Relaxed structures from a DFT study of an adlayer of MeCp on Pt(111)

They can include metastable forms and reference structures, such as a clean host or a free molecule. Learned potentials proposed many of the starting structures, and made any amorphous part.

A slab (C30H35Pt100), relaxed in rev-vdW-DF2 with the first 50 atoms held:
165
Lattice="13.9799 0 0 -6.99 12.107 0 0 0 27.5" pbc="T T F"
Pt 0 0 6
Pt 2.796 0 6
Pt 5.592 0 6
Pt 8.388 0 6
Pt 11.184 0 6
Pt -1.398 2.421 6
Pt 1.398 2.421 6
Pt 4.194 2.421 6
Pt 6.99 2.421 6
Pt 9.786 2.421 6
Pt -2.796 4.843 6
Pt 0 4.843 6
Pt 2.796 4.843 6
Pt 5.592 4.843 6
Pt 8.388 4.843 6
Pt -4.194 7.264 6
Pt -1.398 7.264 6
Pt 1.398 7.264 6
Pt 4.194 7.264 6
Pt 6.99 7.264 6
Pt -5.592 9.686 6
Pt -2.796 9.686 6
Pt 0 9.686 6
Pt 2.796 9.686 6
Pt 5.592 9.686 6
Pt 0 1.614 8.283
Pt 2.796 1.614 8.283
Pt 5.592 1.614 8.283
Pt 8.388 1.614 8.283
Pt 11.184 1.614 8.283
Pt -1.398 4.036 8.283
Pt 1.398 4.036 8.283
Pt 4.194 4.036 8.283
Pt 6.99 4.036 8.283
Pt 9.786 4.036 8.283
Pt -2.796 6.457 8.283
Pt 0 6.457 8.283
Pt 2.796 6.457 8.283
Pt 5.592 6.457 8.283
Pt 8.388 6.457 8.283
Pt -4.194 8.878 8.283
Pt -1.398 8.878 8.283
Pt 1.398 8.878 8.283
Pt 4.194 8.878 8.283
Pt 6.99 8.878 8.283
Pt -5.592 11.3 8.283
Pt -2.796 11.3 8.283
Pt 0 11.3 8.283
Pt 2.796 11.3 8.283
Pt 5.592 11.3 8.283
Pt 4.278 0.783 10.541
Pt 12.582 0.798 10.507
Pt 11.174 3.199 10.511
Pt -1.34 5.593 10.526
Pt 9.77 5.66 10.537
Pt -2.785 8.047 10.545
Pt 0.008 8.074 10.53
Pt 1.354 10.498 10.543
Pt 4.152 10.49 10.528
Pt 1.442 0.822 10.584
Pt 6.977 0.841 10.589
Pt 9.753 0.846 10.555
Pt 0.046 3.186 10.573
Pt 2.841 3.218 10.62
Pt 8.393 3.237 10.57
Pt 5.642 3.27 10.602
Pt 1.412 5.584 10.571
Pt 4.208 5.644 10.564
Pt 6.993 5.68 10.63
Pt 2.827 8.071 10.589
Pt 5.61 8.053 10.619
Pt 8.393 8.106 10.559
Pt -4.188 10.483 10.562
Pt 7.01 10.539 10.569
Pt -1.412 10.454 10.657
Pt -2.763 4.803 12.744
Pt 1.337 7.159 12.736
Pt 2.983 0.014 12.777
Pt 11.137 0.035 12.792
Pt 8.416 0.068 12.792
Pt 4.359 2.366 12.833
Pt 12.488 2.42 12.775
Pt -1.379 7.088 12.809
Pt 5.522 9.807 12.775
Pt 8.409 4.811 12.892
Pt -4.084 7.163 12.866
Pt 4.22 7.395 12.935
Pt -0.136 9.478 12.95
Pt 2.706 9.77 12.927
Pt -5.705 9.938 12.921
Pt 13.878 0.155 12.95
Pt 1.632 2.382 12.973
Pt 7.028 2.44 13.049
Pt 2.853 4.884 12.951
Pt 5.63 4.938 13.002
Pt 7.206 7.352 12.966
Pt -2.927 9.596 12.973
Pt 9.815 2.457 13.067
Pt 0.003 4.663 13.065
Pt -1.26 12.03 13.098
C -1.009 2.35 14.778
C 8.43 4.12 14.827
C 1.244 11.603 14.759
C -0.183 1.085 14.865
C -0.114 3.568 14.941
C 3.45 6.965 14.903
C -4.356 7.749 14.852
C 8.102 7.827 14.877
C -3.825 9.172 14.857
C 1.93 10.254 14.868
C -0.248 11.448 14.918
C 1.202 1.556 15.009
C 1.244 2.974 15.015
C 3.054 5.545 15.015
C 4.88 7.039 14.953
C 0.796 9.301 14.974
C 7.782 9.264 14.982
C -5.007 10.046 14.969
C -0.448 9.992 15.03
C 7.338 3.107 15.08
C 9.672 3.306 15.068
C 5.388 5.646 15.09
H 10.605 3.856 15.236
H 2.779 7.748 15.232
H 8.706 0.288 15.335
H 2.032 0.937 15.35
H 6.352 3.481 15.312
H 5.434 7.895 15.335
H 0.895 8.265 15.303
H 6.81 9.644 15.305
H -4.944 11.069 15.335
H 12.05 2.359 15.361
H 2.079 3.511 15.429
C 4.252 4.81 15.369
H -1.347 9.538 15.432
H 13.437 0.287 15.531
H 4.269 2.633 15.543
H 8.345 5.019 15.465
H 2.104 5.338 15.509
H 6.344 5.468 15.584
H 7.602 7.144 15.579
H -3.039 9.361 15.602
H -0.766 12.099 15.636
H 3.787 10.995 15.659
H 10.053 5.827 15.822
H -2.567 6.963 15.751
H -1.551 4.896 15.867
C -3.657 6.886 15.885
C 3.038 10.231 15.913
C -0.524 4.542 16.033
H 3.561 9.272 15.988
C 7.919 2.198 16.065
C 9.281 2.309 16.079
H 0.122 5.431 16.072
C 4.274 3.543 16.174
H 10.889 0.911 16.373
H 7.341 1.522 16.699
H 3.397 3.501 16.837
H 5.165 3.507 16.815
H -3.909 7.245 16.902
H 2.616 10.467 16.909
C 10.228 1.57 16.961
H -0.485 4.04 17.02
H 10.883 2.266 17.513
H 9.691 0.948 17.691

A slab (C30H35Pt100), relaxed in rev-vdW-DF2 with the first 50 atoms held:
165
Lattice="13.9799 0 0 -6.99 12.107 0 0 0 27.5" pbc="T T F"
Pt 0 0 6
Pt 2.796 0 6
Pt 5.592 0 6
Pt 8.388 0 6
Pt 11.184 0 6
Pt -1.398 2.421 6
Pt 1.398 2.421 6
Pt 4.194 2.421 6
Pt 6.99 2.421 6
Pt 9.786 2.421 6
Pt -2.796 4.843 6
Pt 0 4.843 6
Pt 2.796 4.843 6
Pt 5.592 4.843 6
Pt 8.388 4.843 6
Pt -4.194 7.264 6
Pt -1.398 7.264 6
Pt 1.398 7.264 6
Pt 4.194 7.264 6
Pt 6.99 7.264 6
Pt -5.592 9.686 6
Pt -2.796 9.686 6
Pt 0 9.686 6
Pt 2.796 9.686 6
Pt 5.592 9.686 6
Pt 0 1.614 8.283
Pt 2.796 1.614 8.283
Pt 5.592 1.614 8.283
Pt 8.388 1.614 8.283
Pt 11.184 1.614 8.283
Pt -1.398 4.036 8.283
Pt 1.398 4.036 8.283
Pt 4.194 4.036 8.283
Pt 6.99 4.036 8.283
Pt 9.786 4.036 8.283
Pt -2.796 6.457 8.283
Pt 0 6.457 8.283
Pt 2.796 6.457 8.283
Pt 5.592 6.457 8.283
Pt 8.388 6.457 8.283
Pt -4.194 8.878 8.283
Pt -1.398 8.878 8.283
Pt 1.398 8.878 8.283
Pt 4.194 8.878 8.283
Pt 6.99 8.878 8.283
Pt -5.592 11.3 8.283
Pt -2.796 11.3 8.283
Pt 0 11.3 8.283
Pt 2.796 11.3 8.283
Pt 5.592 11.3 8.283
Pt 4.207 0.825 10.475
Pt 12.572 0.8 10.517
Pt 11.177 3.191 10.511
Pt -1.337 5.612 10.528
Pt 9.771 5.646 10.542
Pt -2.781 8.039 10.534
Pt 1.369 10.473 10.543
Pt 4.165 10.478 10.516
Pt 7.005 0.821 10.584
Pt 9.742 0.817 10.604
Pt 1.392 0.867 10.566
Pt 0.035 3.249 10.575
Pt 8.402 3.223 10.563
Pt 2.793 3.282 10.609
Pt 5.642 3.26 10.571
Pt 4.218 5.638 10.575
Pt 7.013 5.669 10.632
Pt 2.842 8.033 10.61
Pt 5.627 8.042 10.618
Pt 0.037 8.07 10.571
Pt 8.397 8.101 10.562
Pt -4.211 10.492 10.55
Pt -1.436 10.454 10.561
Pt 7.017 10.546 10.574
Pt 1.414 5.688 10.729
Pt 2.863 0.064 12.746
Pt -2.76 4.799 12.744
Pt 5.548 0.029 12.772
Pt 11.146 0.005 12.808
Pt 4.302 2.423 12.785
Pt 12.5 2.433 12.78
Pt -1.372 7.129 12.788
Pt -4.067 7.157 12.846
Pt 5.57 9.796 12.769
Pt 8.432 4.744 12.925
Pt -2.983 9.633 12.935
Pt -0.271 9.658 12.887
Pt 2.841 9.691 12.855
Pt 1.39 11.99 12.928
Pt -0.089 0.166 12.965
Pt 7.029 2.348 12.982
Pt 9.816 2.375 13.025
Pt 1.591 2.467 12.969
Pt 5.668 4.862 12.957
Pt 2.837 4.975 13.013
Pt 4.319 7.337 12.968
Pt 7.251 7.322 12.983
Pt -5.715 9.926 12.952
Pt -0.005 4.733 13.105
Pt 1.347 7.404 13.08
C -1.007 2.369 14.787
C 8.426 3.936 14.835
C -4.281 7.735 14.841
C 2.195 9.777 14.846
C 1.304 11.006 14.818
C -0.162 1.116 14.871
C 8.182 7.804 14.885
C 1.264 8.552 14.924
C -3.752 9.162 14.854
C -0.08 10.52 14.925
C 1.215 1.61 15.008
C 7.336 2.903 15.023
C 1.233 3.029 15.023
C -0.133 3.601 14.962
C 3.715 6.901 14.979
C 5.135 6.853 14.957
C -0.101 9.097 14.975
C 7.852 9.239 15.011
C -4.939 10.025 14.998
C 9.665 3.122 15.051
C 5.529 5.431 15.055
C 3.19 5.526 15.092
H -0.917 11.16 15.213
H 2.058 0.999 15.333
H 6.348 3.245 15.291
H 10.585 3.674 15.274
H 5.754 7.661 15.335
H -0.945 8.498 15.316
H 12.052 2.358 15.369
H 2.058 3.585 15.431
C 4.331 4.686 15.376
H 3.186 7.724 15.413
H 6.883 9.608 15.354
H -4.88 11.052 15.354
H 13.475 0.316 15.544
H 4.266 2.507 15.501
H 8.343 4.816 15.502
H 6.476 5.182 15.53
H -2.914 9.358 15.541
H 1.605 11.82 15.481
H 2.244 5.392 15.621
H 7.71 7.101 15.587
H -2.507 6.856 15.694
H 1.46 7.789 15.691
H 4.156 9.232 15.733
H 3.789 10.942 15.669
H 10.06 5.789 15.765
C -3.596 6.833 15.847
C 3.34 9.954 15.835
C 7.915 1.9 15.914
H -1.577 4.888 15.93
C 9.272 2.034 15.968
C -0.543 4.55 16.075
H 0.096 5.446 16.115
H 10.97 0.739 16.202
C 4.285 3.402 16.151
H 7.324 1.157 16.453
C 10.229 1.274 16.818
H 5.163 3.321 16.808
H 3.395 3.374 16.795
H -3.812 7.185 16.875
H 2.96 9.911 16.875
H -0.481 4.033 17.053
H 9.715 0.539 17.455
H 10.797 1.958 17.473

A slab (C42H49Pt100), relaxed in rev-vdW-DF2 with the first 50 atoms held:
191
Lattice="13.9799 0 0 -6.99 12.107 0 0 0 27.5" pbc="T T F"
Pt 0 0 6
Pt 2.796 0 6
Pt 5.592 0 6
Pt 8.388 0 6
Pt 11.184 0 6
Pt -1.398 2.421 6
Pt 1.398 2.421 6
Pt 4.194 2.421 6
Pt 6.99 2.421 6
Pt 9.786 2.421 6
Pt -2.796 4.843 6
Pt 0 4.843 6
Pt 2.796 4.843 6
Pt 5.592 4.843 6
Pt 8.388 4.843 6
Pt -4.194 7.264 6
Pt -1.398 7.264 6
Pt 1.398 7.264 6
Pt 4.194 7.264 6
Pt 6.99 7.264 6
Pt -5.592 9.686 6
Pt -2.796 9.686 6
Pt 0 9.686 6
Pt 2.796 9.686 6
Pt 5.592 9.686 6
Pt 0 1.614 8.283
Pt 2.796 1.614 8.283
Pt 5.592 1.614 8.283
Pt 8.388 1.614 8.283
Pt 11.184 1.614 8.283
Pt -1.398 4.036 8.283
Pt 1.398 4.036 8.283
Pt 4.194 4.036 8.283
Pt 6.99 4.036 8.283
Pt 9.786 4.036 8.283
Pt -2.796 6.457 8.283
Pt 0 6.457 8.283
Pt 2.796 6.457 8.283
Pt 5.592 6.457 8.283
Pt 8.388 6.457 8.283
Pt -4.194 8.878 8.283
Pt -1.398 8.878 8.283
Pt 1.398 8.878 8.283
Pt 4.194 8.878 8.283
Pt 6.99 8.878 8.283
Pt -5.592 11.3 8.283
Pt -2.796 11.3 8.283
Pt 0 11.3 8.283
Pt 2.796 11.3 8.283
Pt 5.592 11.3 8.283
Pt 4.226 0.797 10.502
Pt 5.606 3.241 10.502
Pt 1.428 5.622 10.539
Pt -1.387 5.668 10.542
Pt 8.372 8.091 10.536
Pt 1.399 10.484 10.519
Pt 1.411 0.789 10.573
Pt 7.041 0.781 10.562
Pt 9.79 0.826 10.586
Pt -0.018 3.193 10.604
Pt 2.75 3.239 10.568
Pt 11.183 3.196 10.598
Pt 8.407 3.263 10.55
Pt 6.997 5.676 10.598
Pt 9.775 5.689 10.585
Pt -2.791 8.049 10.567
Pt 0.009 8.04 10.576
Pt 2.844 8.034 10.568
Pt 5.573 8.087 10.556
Pt -1.36 10.431 10.573
Pt -4.137 10.509 10.553
Pt 4.203 10.51 10.561
Pt 6.965 10.545 10.554
Pt 12.618 0.834 10.651
Pt 4.217 5.617 10.66
Pt 4.186 2.43 12.712
Pt -5.592 9.786 12.714
Pt 11.193 0.046 12.828
Pt 6.909 2.342 12.77
Pt 0.005 4.812 12.787
Pt -2.743 4.862 12.763
Pt 1.425 7.208 12.775
Pt 2.764 9.704 12.763
Pt -1.362 12.04 12.783
Pt 1.363 2.339 12.936
Pt 8.478 4.996 12.91
Pt 6.925 7.394 12.861
Pt -2.727 9.637 12.895
Pt 5.558 9.782 12.94
Pt -4.08 12.09 12.884
Pt 9.646 2.428 12.987
Pt 5.667 4.771 12.957
Pt 4.197 7.224 13.046
Pt -4.249 7.386 12.965
Pt 0.007 9.629 12.954
Pt 1.411 12.102 13.018
Pt 2.83 4.841 13.055
Pt -1.378 7.199 13.072
Pt 6.986 12.105 13.12
Pt 12.51 2.43 13.152
C 2.155 10.047 14.687
C 1.567 1.469 14.832
C 7.068 2.796 14.784
C 6.571 4.223 14.819
C 6.33 7.855 14.787
C -2.809 8.882 14.821
C 2.873 0.741 14.872
C 8.584 2.822 14.864
H 1.687 3.977 14.943
C 7.779 5.046 14.948
C 0.797 9.479 14.94
H 3.774 1.341 14.997
H 11.527 3.751 14.991
C 8.942 4.233 14.985
C -4.133 8.192 14.982
C 6.067 9.321 14.963
C 2.414 4.783 15.134
C 4.99 7.226 15.073
C -1.819 7.781 15.117
H 0.807 8.406 15.148
H -5.016 8.822 15.14
H 6.932 9.962 15.121
C 2.009 11.484 15.053
C 0.561 0.403 15.205
C 12.212 2.904 15.211
H 2.956 9.509 15.21
H 2.929 12.046 15.23
H 9.906 4.589 15.341
H 7.762 6.053 15.332
H 0.898 6.452 15.337
H 4.939 6.178 15.366
H -2.661 9.781 15.44
H 6.427 0.836 15.52
H 5.197 2.099 15.475
H 9.067 2.102 15.525
H 1.522 2.325 15.522
H 0.007 4.242 15.525
H 5.754 4.418 15.527
H 7.141 7.533 15.463
H -0.847 8.072 15.506
H -0.396 0.727 15.622
C 6.253 1.904 15.683
C 1.725 5.912 15.798
C -4.311 11.754 15.799
C -0.599 3.441 15.93
C -3.886 7.092 15.904
C 4.968 9.389 15.935
H 10.709 1.385 16.021
H 3.987 3.418 16.039
C -2.544 6.856 16.007
C 4.333 8.177 15.959
C 0.223 10.341 15.979
C -5.64 11.56 16.048
C 0.999 11.458 16.135
C 11.609 1.964 16.189
C 3.365 4.299 16.155
H -3.499 11.241 16.315
H 4.808 11.51 16.251
H 9.329 6.583 16.491
H 3.447 7.942 16.542
H -0.619 10.068 16.619
H 6.428 2.162 16.743
H -0.866 5.743 16.78
C 4.622 10.564 16.778
H 7.312 9.862 17.023
C -1.887 6.024 17.053
C 2.168 6.036 17.084
H 3.573 10.528 17.104
H 8.349 1.223 17.205
C -0.534 2.91 17.178
C -6.082 10.765 17.241
C 3.203 5.029 17.296
H -2.451 5.108 17.285
C 8.054 0.181 17.379
C 12.319 1.999 17.357
H 0.948 7.698 17.72
H 5.241 10.579 17.688
H -5.195 10.451 17.812
H 7.101 0.171 17.928
H 7.28 11.395 17.901
H 0.194 3.167 17.951
H -1.82 6.611 17.988
H 1.831 11.853 18.045
C 1.666 6.974 18.135
H 3.716 4.86 18.245
H 11.094 0.695 18.566
C 11.994 1.319 18.648
H 2.491 7.541 18.601
H 12.826 0.682 18.993
H 1.162 6.429 18.951
H 11.822 2.061 19.446

A slab (C42H49Pt100), relaxed in rev-vdW-DF2 with the first 50 atoms held:
191
Lattice="13.9799 0 0 -6.99 12.107 0 0 0 27.5" pbc="T T F"
Pt 0 0 6
Pt 2.796 0 6
Pt 5.592 0 6
Pt 8.388 0 6
Pt 11.184 0 6
Pt -1.398 2.421 6
Pt 1.398 2.421 6
Pt 4.194 2.421 6
Pt 6.99 2.421 6
Pt 9.786 2.421 6
Pt -2.796 4.843 6
Pt 0 4.843 6
Pt 2.796 4.843 6
Pt 5.592 4.843 6
Pt 8.388 4.843 6
Pt -4.194 7.264 6
Pt -1.398 7.264 6
Pt 1.398 7.264 6
Pt 4.194 7.264 6
Pt 6.99 7.264 6
Pt -5.592 9.686 6
Pt -2.796 9.686 6
Pt 0 9.686 6
Pt 2.796 9.686 6
Pt 5.592 9.686 6
Pt 0 1.614 8.283
Pt 2.796 1.614 8.283
Pt 5.592 1.614 8.283
Pt 8.388 1.614 8.283
Pt 11.184 1.614 8.283
Pt -1.398 4.036 8.283
Pt 1.398 4.036 8.283
Pt 4.194 4.036 8.283
Pt 6.99 4.036 8.283
Pt 9.786 4.036 8.283
Pt -2.796 6.457 8.283
Pt 0 6.457 8.283
Pt 2.796 6.457 8.283
Pt 5.592 6.457 8.283
Pt 8.388 6.457 8.283
Pt -4.194 8.878 8.283
Pt -1.398 8.878 8.283
Pt 1.398 8.878 8.283
Pt 4.194 8.878 8.283
Pt 6.99 8.878 8.283
Pt -5.592 11.3 8.283
Pt -2.796 11.3 8.283
Pt 0 11.3 8.283
Pt 2.796 11.3 8.283
Pt 5.592 11.3 8.283
Pt 4.211 0.791 10.525
Pt 5.607 3.246 10.505
Pt -1.389 5.632 10.479
Pt 1.441 5.614 10.533
Pt -2.817 8.059 10.529
Pt 0.047 8.064 10.517
Pt -1.348 10.456 10.525
Pt 1.42 10.501 10.534
Pt 1.409 0.782 10.555
Pt 7.048 0.806 10.553
Pt 9.771 0.831 10.588
Pt 12.572 0.816 10.568
Pt -0.023 3.174 10.586
Pt 2.756 3.229 10.584
Pt 11.157 3.205 10.595
Pt 8.396 3.296 10.555
Pt 7.012 5.706 10.617
Pt 9.759 5.712 10.586
Pt 2.865 8.035 10.562
Pt 5.606 8.067 10.587
Pt -4.197 10.506 10.566
Pt 4.215 10.474 10.584
Pt 6.979 10.47 10.578
Pt 4.227 5.606 10.665
Pt 8.405 8.122 10.711
Pt 4.22 2.468 12.738
Pt 11.141 0.028 12.813
Pt 6.935 2.361 12.777
Pt -0.003 4.819 12.76
Pt -2.745 4.907 12.75
Pt -1.349 7.236 12.756
Pt 1.419 7.19 12.763
Pt -2.71 9.675 12.76
Pt 2.724 9.671 12.799
Pt -1.288 12.052 12.768
Pt 6.888 12.082 12.811
Pt 3.009 0.035 12.904
Pt 1.308 2.323 12.923
Pt 8.51 5.068 12.946
Pt -0.03 9.616 12.941
Pt 9.637 2.449 12.976
Pt 5.703 4.79 12.965
Pt 4.154 7.197 13.012
Pt 6.932 7.43 12.966
Pt 5.507 9.738 13.038
Pt -5.522 9.845 13.049
Pt 12.473 2.45 13.065
Pt 2.791 4.804 13.092
Pt 1.428 12.084 13.064
Pt -4.109 7.41 13.159
C 2.026 9.915 14.714
C 1.246 1.306 14.829
C 7.12 2.824 14.79
C 6.614 4.249 14.836
C -6.467 12.095 14.783
C 8.64 2.855 14.877
C 6.15 7.754 14.86
C -5.443 10.985 14.891
C 2.653 0.965 14.951
H 11.188 3.391 14.977
H 1.617 3.834 15.016
C 8.986 4.273 15.005
C 7.818 5.078 14.984
C 0.639 9.393 14.974
C -4.133 11.664 15.039
C 12.136 2.86 15.136
C 4.801 7.114 15.059
H -3.116 8.66 15.052
C 5.873 9.208 15.111
C 1.939 11.356 15.101
C 2.333 4.668 15.16
C -3.602 7.679 15.215
H 0.527 8.318 15.155
H 2.805 9.348 15.244
H -2.41 10.351 15.234
H 3.4 1.688 15.266
H -0.547 4.698 15.325
H 4.749 6.053 15.301
H 2.878 11.881 15.294
H 5.25 2.016 15.371
H 9.937 4.658 15.375
H 7.839 6.07 15.407
H 0.776 6.314 15.378
H 6.705 9.84 15.4
H 6.616 12.018 15.407
H 6.562 0.85 15.513
H 0.833 2.079 15.483
H 9.139 2.132 15.533
H 5.79 4.431 15.539
H -1.663 6.519 15.469
H 6.904 7.367 15.558
H -5.612 10.208 15.646
C 6.303 1.903 15.656
C -0.839 3.745 15.753
C 1.599 5.769 15.837
C -2.981 11.094 15.809
C -2.637 6.768 15.887
H 11.255 0.958 15.984
C 4.121 8.002 15.994
C 0.128 10.259 16.035
C 11.984 1.755 16.101
H 4.026 3.424 16.056
H 8.399 8.427 16.053
C 4.762 9.204 16.065
H -2.278 11.887 16.091
C 3.317 4.235 16.183
C 9.274 7.803 16.191
C 0.933 11.357 16.184
H 3.241 7.72 16.563
H 4.527 11.278 16.555
H 6.403 2.176 16.723
H -0.689 9.981 16.702
H -3.357 10.605 16.725
C -0.426 3.203 16.93
C 4.496 10.294 17.037
C 2.015 5.884 17.13
C -3.108 6.431 17.126
H 8.347 1.127 17.205
C 12.812 1.965 17.171
C 3.103 4.932 17.335
C 9.567 7.068 17.297
C 8.022 0.1 17.412
H 3.526 10.167 17.541
H 0.307 3.632 17.617
H 0.659 7.427 17.782
H 5.284 10.302 17.81
H 7.074 0.134 17.968
H -1.375 5.494 17.995
H 1.793 11.768 18.082
C -2.442 5.635 18.2
C 1.462 6.791 18.183
H 8.957 6.989 18.199
H 11.088 4.63 18.295
H 3.627 4.782 18.282
H -0.088 0.552 18.39
C 12.964 1.153 18.416
H 12.123 0.465 18.567
H 2.243 7.449 18.606
H 1.047 6.218 19.03
H -2.553 6.131 19.177
H -0.943 1.804 19.301

A slab (C42H49Pt100), relaxed in rev-vdW-DF2 with the first 50 atoms held:
191
Lattice="13.9799 0 0 -6.99 12.107 0 0 0 27.5" pbc="T T F"
Pt 0 0 6
Pt 2.796 0 6
Pt 5.592 0 6
Pt 8.388 0 6
Pt 11.184 0 6
Pt -1.398 2.421 6
Pt 1.398 2.421 6
Pt 4.194 2.421 6
Pt 6.99 2.421 6
Pt 9.786 2.421 6
Pt -2.796 4.843 6
Pt 0 4.843 6
Pt 2.796 4.843 6
Pt 5.592 4.843 6
Pt 8.388 4.843 6
Pt -4.194 7.264 6
Pt -1.398 7.264 6
Pt 1.398 7.264 6
Pt 4.194 7.264 6
Pt 6.99 7.264 6
Pt -5.592 9.686 6
Pt -2.796 9.686 6
Pt 0 9.686 6
Pt 2.796 9.686 6
Pt 5.592 9.686 6
Pt 0 1.614 8.283
Pt 2.796 1.614 8.283
Pt 5.592 1.614 8.283
Pt 8.388 1.614 8.283
Pt 11.184 1.614 8.283
Pt -1.398 4.036 8.283
Pt 1.398 4.036 8.283
Pt 4.194 4.036 8.283
Pt 6.99 4.036 8.283
Pt 9.786 4.036 8.283
Pt -2.796 6.457 8.283
Pt 0 6.457 8.283
Pt 2.796 6.457 8.283
Pt 5.592 6.457 8.283
Pt 8.388 6.457 8.283
Pt -4.194 8.878 8.283
Pt -1.398 8.878 8.283
Pt 1.398 8.878 8.283
Pt 4.194 8.878 8.283
Pt 6.99 8.878 8.283
Pt -5.592 11.3 8.283
Pt -2.796 11.3 8.283
Pt 0 11.3 8.283
Pt 2.796 11.3 8.283
Pt 5.592 11.3 8.283
Pt 4.175 0.78 10.529
Pt -0.039 3.202 10.548
Pt 2.776 3.243 10.532
Pt 5.599 3.213 10.52
Pt 8.4 3.221 10.545
Pt 1.41 5.622 10.546
Pt -1.399 5.657 10.536
Pt 6.997 5.66 10.529
Pt -4.191 10.508 10.522
Pt -1.334 10.456 10.541
Pt 1.426 10.462 10.533
Pt 6.954 10.483 10.549
Pt 1.396 0.782 10.56
Pt 6.998 0.826 10.554
Pt 9.806 0.819 10.587
Pt 12.586 0.809 10.593
Pt 11.165 3.181 10.62
Pt 4.162 5.662 10.569
Pt 9.785 5.658 10.57
Pt -0.001 8.049 10.586
Pt -2.792 8.06 10.55
Pt 2.831 8.056 10.606
Pt 5.574 8.079 10.572
Pt 8.401 8.06 10.557
Pt 4.208 10.466 10.626
Pt 5.54 4.838 12.72
Pt 1.38 2.402 12.794
Pt 4.14 2.387 12.757
Pt -2.771 4.815 12.776
Pt -0.002 4.813 12.791
Pt 8.392 4.864 12.813
Pt 1.405 7.182 12.78
Pt 6.971 7.279 12.816
Pt -5.567 9.71 12.762
Pt -2.809 9.715 12.755
Pt 1.39 12.024 12.77
Pt -1.432 12.051 12.77
Pt 6.891 2.362 12.889
Pt 2.789 9.672 12.908
Pt 4.22 12.067 12.864
Pt 6.989 12.087 12.873
Pt 9.74 2.372 13.042
Pt 2.809 4.801 13.05
Pt -1.43 7.215 12.968
Pt -4.201 7.282 12.961
Pt -0.033 9.653 12.992
Pt -4.217 12.103 12.997
Pt -1.366 2.373 13.072
Pt 4.202 7.226 13.076
Pt 5.65 9.701 13.107
C 6.975 3.484 14.835
C 8.214 4.278 14.804
C 6.478 7.561 14.78
C 2.179 9.53 14.899
C 8.764 1.98 15.038
C 7.283 2.087 14.988
C 9.312 3.3 14.989
H 11.808 3.555 15.017
H 1.918 3.65 15.022
C -2.118 7.552 14.994
C -3.618 7.662 15.033
H 0.428 8.154 15.049
C 2.84 0.128 15.093
C -1.426 2.748 15.145
H 6.024 3.918 15.145
C 2.667 4.466 15.123
C 5.088 7.049 15.072
H -1.594 8.51 15.1
H -4.05 8.673 15.092
H 2.834 8.661 15.082
C 6.38 9.034 15.069
C 0.735 9.204 15.101
H 3.26 1.149 15.178
H 7.305 9.598 15.241
H 4.964 5.987 15.3
H 5.33 1.317 15.422
H 0.181 4.29 15.372
H 8.239 5.188 15.405
H 7.269 7.048 15.354
H 6.615 0.102 15.485
H 9.254 1.111 15.471
H 10.231 3.59 15.483
H -2.279 11.01 15.52
H 0.688 0.713 15.569
C 6.372 1.146 15.711
H 4.292 2.979 15.652
H 1.347 6.24 15.667
C 1.524 0.049 15.778
C -0.27 3.397 15.789
C 2.441 10.651 15.779
C -3.32 11.204 15.766
H 3.39 11.177 15.811
C 3.75 3.874 15.942
C -1.778 6.496 15.915
H 11.281 1.052 15.982
C 2.144 5.562 15.971
C 9.947 6.719 16.027
C 12.129 1.718 16.122
H -0.765 6.17 16.148
C 4.567 7.997 16.052
C 5.327 9.137 16.084
C 0.303 10.001 16.199
H 8.933 6.644 16.422
C -2.938 6.005 16.539
C 1.347 10.863 16.616
H 5.429 11.21 16.649
H 3.718 7.799 16.7
H -0.664 9.922 16.697
H 6.454 1.305 16.801
C -4.046 10.628 16.772
C -5.377 11.224 16.769
C -0.066 2.854 17.018
C 5.25 10.221 17.097
C 12.913 1.813 17.242
C 3.774 4.486 17.16
C 2.767 5.544 17.185
H 11.47 4.053 17.382
H -2.616 9.191 17.53
H -6.152 10.975 17.491
H 8.691 0.649 17.624
H 4.287 10.219 17.627
C 10.985 5.003 17.651
H 0.675 3.176 17.753
C -3.596 9.623 17.782
C 1.327 11.74 17.831
H 9.944 4.792 17.94
H -4.313 8.789 17.866
H 6.039 10.069 17.853
H 4.395 4.2 18.012
H 1.728 7.182 18.126
H 0.317 11.824 18.253
C 2.454 6.393 18.377
H -2.468 5.383 18.541
H 11.872 0.456 18.566
C 12.755 1.109 18.551
H 1.978 11.317 18.615
H 13.644 0.503 18.793
H 3.36 6.872 18.786
H -3.521 10.08 18.783
H 2.023 5.787 19.192
H 12.646 1.843 19.367
